Relaxed structures from a DFT study of Ti on Al's site in In3AlAs4 (P-43m)

They can include metastable forms and reference structures, such as a clean host or a free molecule. Learned potentials proposed many of the starting structures, and made any amorphous part.

A periodic cell (Al5As24In18Ti, charge -1, net moment 2 μB), relaxed in DD-RSH-CAM:
48
Lattice="-5.9727 -5.9727 5.9727 -5.9727 5.9727 5.9727 -5.9727 0 -11.9455" pbc="T T T"
As -10.455 4.473 -7.461
As -7.379 1.408 -7.436
Al -5.956 0.003 -6.002
In -8.936 2.953 -6.015
In -8.94 -2.961 -5.947
As -4.559 1.445 -4.57
As -10.447 -4.471 -4.476
As -7.373 -1.397 -4.545
As -10.517 1.441 -4.545
In -11.912 -2.955 -2.972
In -5.97 -2.973 -2.981
In -14.911 -0.037 -2.998
In -8.965 0.007 -2.998
In -3.006 0.031 -3.01
In -11.981 2.959 -2.964
As -10.518 -1.388 -1.401
As -4.527 -1.434 -1.435
As -13.389 1.408 -1.401
As -7.402 1.437 -1.444
As -10.507 4.534 -1.444
In -8.961 -2.97 -0.003
Al -11.961 0.007 0.034
Al -5.961 0.008 -0.033
In -8.96 2.985 -0.003
As -13.393 -1.436 1.433
As -7.404 -1.39 1.398
As -10.517 1.437 1.441
As -4.529 1.409 1.399
As -7.413 4.531 1.442
In -11.947 -2.973 2.979
In -6.005 -2.954 2.967
In -14.914 0.031 3.005
In -8.954 0.007 2.995
In -3.009 -0.038 2.996
In -5.936 2.961 2.962
As -7.471 -4.47 4.47
As -10.547 -1.396 4.544
As -7.401 1.442 4.542
As -4.563 -1.433 4.563
As -13.36 1.444 4.567
In -8.979 -2.962 5.941
Ti -5.978 -5.965 5.975
Al -11.966 0.003 6.001
Al -5.975 0.009 5.973
In -8.987 2.951 6.009
As -7.385 -1.434 7.382
As -10.541 1.407 7.434
As -7.47 4.466 7.464

A periodic cell (Al5As24In18Ti, net moment 1 μB), relaxed in DD-RSH-CAM:
48
Lattice="-5.9727 -5.9727 5.9727 -5.9727 5.9727 5.9727 -5.9727 0 -11.9455" pbc="T T T"
As -7.384 1.418 -7.421
In -8.933 -2.954 -5.972
Al -5.961 0.006 -5.98
In -8.938 2.955 -5.98
As -4.546 1.442 -4.55
As -10.482 -4.471 -4.508
As -7.383 -1.408 -4.539
As -10.512 1.425 -4.542
In -5.968 -2.976 -2.986
In -11.939 -2.947 -2.963
In -8.953 0.006 -2.986
In -2.997 0.008 -2.997
In -11.942 2.957 -2.963
As -10.509 -1.402 -1.41
As -4.537 -1.427 -1.427
As -13.387 1.417 -1.415
As -7.398 1.44 -1.435
As -10.513 4.546 -1.432
In -8.959 -2.981 -0.003
Al -11.95 0.01 0.014
Al -5.969 0.01 -0.016
In -8.959 2.988 -0.002
As -13.38 -1.428 1.425
As -7.407 -1.404 1.407
As -10.518 1.439 1.432
As -4.532 1.419 1.413
As -7.408 4.544 1.431
In -11.95 -2.976 2.981
In -5.976 -2.947 2.958
In -14.921 0.007 2.992
In -8.963 0.004 2.981
In -2.988 -0.013 2.985
In -5.971 2.963 2.962
As -7.433 -4.472 4.503
As -10.536 -1.406 4.536
As -4.546 -1.422 4.547
As -13.372 1.442 4.545
As -7.403 1.426 4.536
As -4.526 4.482 4.525
Ti -5.982 -5.957 5.981
In -8.985 -2.955 5.964
Al -11.96 0.006 5.978
Al -5.975 0.007 5.973
In -8.982 2.95 5.973
As -7.403 -1.424 7.397
As -10.536 1.415 7.417
As -7.426 4.47 7.427
In -8.958 -0.013 8.956

A periodic cell (Al5As24In18Ti, charge -3, net moment 4 μB), relaxed in DD-RSH-CAM:
48
Lattice="-5.9727 -5.9727 5.9727 -5.9727 5.9727 5.9727 -5.9727 0 -11.9455" pbc="T T T"
As -7.387 1.398 -7.45
As -10.552 -1.451 -7.362
Al -5.963 0.015 -6.01
In -8.927 2.953 -6.022
In -8.948 -2.976 -5.935
As -13.336 -1.452 -4.577
As -7.381 -1.379 -4.562
As -4.566 1.449 -4.588
As -10.532 1.456 -4.556
As -10.44 -4.501 -4.466
In -11.903 -2.971 -2.972
In -5.991 -2.956 -2.991
In -14.881 -0.05 -3.004
In -8.979 0.019 -3.011
In -3.019 0.023 -3.023
In -11.978 2.977 -2.966
As -16.415 -1.493 -1.498
As -7.402 1.443 -1.455
As -10.522 -1.383 -1.401
As -4.535 -1.435 -1.431
As -13.379 1.411 -1.395
As -10.513 4.541 -1.437
In -8.956 -2.951 0
Al -11.955 0.005 0.04
Al -5.972 0.008 -0.037
In -8.962 2.986 -0.008
As -13.385 -1.445 1.429
As -7.396 -1.382 1.407
As -10.519 1.448 1.448
As -4.541 1.413 1.393
As -7.41 4.535 1.43
As -1.522 -1.503 1.499
In -11.923 -2.964 2.985
In -6.001 -2.967 2.968
In -14.891 0.019 3.022
In -8.944 0.023 3.002
In -3.042 -0.048 3.003
In -5.945 2.973 2.965
As -7.475 -4.489 4.462
As -10.541 -1.38 4.557
As -7.39 1.45 4.557
As -13.348 1.455 4.583
In -8.971 -2.967 5.932
Al -11.958 0.011 6.007
Al -5.974 -0.005 5.975
In -9.001 2.944 6.012
Ti -5.983 5.959 5.978
As -10.534 1.39 7.447

A periodic cell (Al5As24In18Ti, charge -2, net moment 3 μB), relaxed in DD-RSH-CAM:
48
Lattice="-5.9727 -5.9727 5.9727 -5.9727 5.9727 5.9727 -5.9727 0 -11.9455" pbc="T T T"
As -7.366 1.411 -7.435
Al -11.944 0.009 -5.967
Al -5.946 0.002 -5.995
In -8.938 2.942 -6.02
Ti -11.948 5.948 -5.959
In -8.958 -2.967 -5.949
As -7.374 -1.396 -4.563
As -4.553 1.46 -4.578
As -10.442 -4.487 -4.47
As -10.518 1.438 -4.543
In -11.908 -2.961 -2.987
In -5.972 -2.944 -2.983
In -14.904 -0.012 -2.999
In -8.964 -0.011 -3
In -3.016 0.03 -3.022
In -11.987 2.956 -2.968
As -7.403 1.445 -1.456
As -10.532 -1.385 -1.4
As -4.524 -1.427 -1.43
As -13.385 1.411 -1.385
As -10.519 4.534 -1.444
In -8.948 -2.935 -0.008
Al -11.952 0.005 0.047
Al -5.976 0.006 -0.047
In -8.959 3.007 -0.007
As -13.393 -1.439 1.424
As -7.385 -1.388 1.41
As -10.512 1.448 1.445
As -4.54 1.41 1.385
As -7.408 4.533 1.443
As -1.524 -1.513 1.506
In -6.005 -2.978 2.988
In -11.936 -2.947 2.98
In -14.904 0.009 3.012
In -8.955 0.003 2.995
In -3.017 -0.006 2.999
In -5.937 2.949 2.964
As -7.473 -4.492 4.477
As -7.398 1.438 4.549
As -4.468 4.466 4.466
As -10.544 -1.392 4.56
As -4.566 -1.431 4.561
As -13.361 1.451 4.56
In -8.968 -2.976 5.941
Al -11.98 0.004 5.994
In -8.992 2.933 6.011
As -7.383 -1.432 7.38
As -10.556 1.402 7.435
